Relaxed surfaces of InSnS3 (P-31m)

Miller indices refer to the conventional cell with roughly a = 6.5 Å, c = 6.5 Å. A slab's termination, or an adsorbate's site, needn't be the most stable one. Unless it was free, the lattice is the bulk crystal's, which may come from another functional.

A (0001) slab (4 In, 12 S and 4 Sn atoms), relaxed in r2SCAN+rVV10:
20
Lattice="6.4991 0 0 -3.2496 5.6284 0 0 0 24.475" pbc="T T F"
S 4.101 0 7.158
S 1.199 2.077 7.158
S -2.051 3.552 7.158
Sn 0 0 7.527
In 3.25 1.876 8.868
In 0 3.752 8.868
Sn 0 0 10.188
S 2.392 0 10.576
S -1.196 2.071 10.576
S 2.054 3.557 10.576
S 4.107 0 13.899
S 1.196 2.071 13.899
S -2.054 3.557 13.899
Sn 0 0 14.287
In 3.25 1.876 15.607
In 0 3.752 15.607
Sn 0 0 16.948
S 2.398 0 17.317
S -1.199 2.077 17.317
S 2.051 3.552 17.317

A (21-30) slab (12 In, 36 S and 12 Sn atoms), relaxed in r2SCAN+rVV10 with the first 22 atoms held:
60
Lattice="6.7146 0 0 0 17.1951 0 0 0 27.104" pbc="T T F"
Sn 1.331 12.282 11.425
Sn 5.384 12.282 11.425
S 1.71 6.593 11.648
S 1.71 3.038 11.985
In 0 8.598 12.134
S 5.004 14.544 12.208
In 0 4.913 12.843
S 1.71 16.162 12.769
S 5.004 10.473 12.992
S 5.004 6.917 13.329
Sn 1.331 1.228 13.552
Sn 5.384 1.228 13.552
S 1.71 12.735 13.775
S 1.71 9.179 14.112
S 5.004 3.49 14.336
In 0 14.739 14.261
S 1.71 5.108 14.896
In 0 11.054 14.97
S 5.004 16.614 15.119
S 5.004 13.058 15.456
Sn 1.331 7.369 15.679
Sn 5.384 7.369 15.679
S 0.837 11.589 6.89
Sn 6.682 0.311 7.253
S 2.316 7.884 7.79
S 4.907 1.965 8.108
Sn 4.916 4.552 8.25
In 6.503 13.282 8.251
S 5.409 15.511 8.344
S 0.83 4.401 8.363
In 0.912 9.795 8.505
S 4.638 11.88 9.229
Sn 1.052 6.597 9.331
S 1.353 0.555 9.388
S 5.871 8.185 9.622
S 1.693 14.098 9.87
In 6.551 2.429 10.165
In 6.666 15.977 10.665
S 2.013 10.086 10.813
S 5.051 4.343 10.866
S 4.852 0.679 11.298
S 1.862 1.778 15.806
S 1.664 15.309 16.238
S 4.701 9.565 16.291
In 0.048 3.675 16.439
In 0.164 0.028 16.939
S 5.022 5.554 17.234
S 0.844 11.466 17.482
S 5.361 1.901 17.716
Sn 5.663 13.055 17.773
S 2.076 7.772 17.875
In 5.802 9.857 18.599
S 5.884 15.251 18.741
S 1.305 4.141 18.761
In 0.212 6.369 18.853
Sn 1.799 15.1 18.854
S 1.808 0.492 18.996
S 4.398 11.767 19.314
Sn 0.033 2.145 19.851
S 5.878 8.062 20.214

A (10-12) slab (8 In, 24 S and 8 Sn atoms), relaxed in r2SCAN+rVV10 with the first 14 atoms held:
40
Lattice="6.4991 0 0 0 13.1073 0 0 0 25.9275" pbc="T T F"
S 4.446 9.057 11.115
S 5.302 2.536 11.169
S 2.053 1.262 11.929
S 1.197 7.784 11.875
In 0 10.102 12.483
Sn 3.25 12.395 12.665
S 4.105 6.003 12.937
S 5.643 12.589 12.991
Sn 0 6.198 13.263
In 3.25 8.491 13.444
S 1.197 4.223 13.999
S 2.053 10.809 14.053
S 4.446 2.95 14.758
S 5.302 9.536 14.812
Sn 0.459 2.367 6.36
S 1.122 4.776 7.027
S 4.627 2.924 7.666
S 1.232 1.121 8.406
In 3.163 4.979 8.384
S 4.492 12.615 8.969
Sn 6.279 4.021 9.347
S 5.092 6.14 9.305
In 3.311 1.747 9.75
S 0.867 10.872 10.045
S 1.981 4.19 10.42
Sn 3.266 11.041 10.37
In 6.487 0.246 10.598
In 3.262 5.239 15.329
S 1.269 1.296 15.507
Sn 6.483 7.552 15.558
S 2.382 7.72 15.883
In 6.438 3.739 16.177
Sn 3.469 1.465 16.58
S 4.656 12.452 16.622
S 5.257 5.977 16.958
In 0.087 0.507 17.543
S 2.017 4.364 17.521
S 5.122 2.562 18.261
S 2.128 0.709 18.9
Sn 2.791 3.119 19.568

A (10-11) slab (6 In, 18 S and 6 Sn atoms), relaxed in r2SCAN+rVV10 with the first 12 atoms held:
30
Lattice="6.4991 0 0 3.2496 8.7615 0 0 0 26.2192" pbc="T T F"
S 4.446 1.551 10.422
S 5.302 5.125 11.483
In 6.499 2.735 11.672
S 0.856 0.219 12.011
Sn 3.25 0.51 12.255
S 2.053 4.172 12.62
S 7.696 7.649 13.6
Sn 3.25 2.55 13.964
S 5.643 2.841 14.208
In 6.499 0.325 14.547
S 4.446 6.697 14.736
S 2.053 1.509 15.797
S 7.595 5.897 6.839
Sn 6.935 3.394 6.999
S 4.606 4.36 8.051
In 3.137 6.528 8.061
S 5.059 7.946 8.536
S 1.224 2.92 9.335
Sn 6.259 5.95 9.279
S 8.456 6.471 10.239
In 3.311 3.927 10.415
In 6.437 7.895 15.804
S 7.792 5.351 15.981
S 5.275 0.141 16.884
Sn 3.49 5.872 16.94
S 4.69 3.876 17.684
In 6.612 5.293 18.158
S 5.142 7.462 18.168
Sn 9.312 8.427 19.22
S 8.653 5.925 19.38
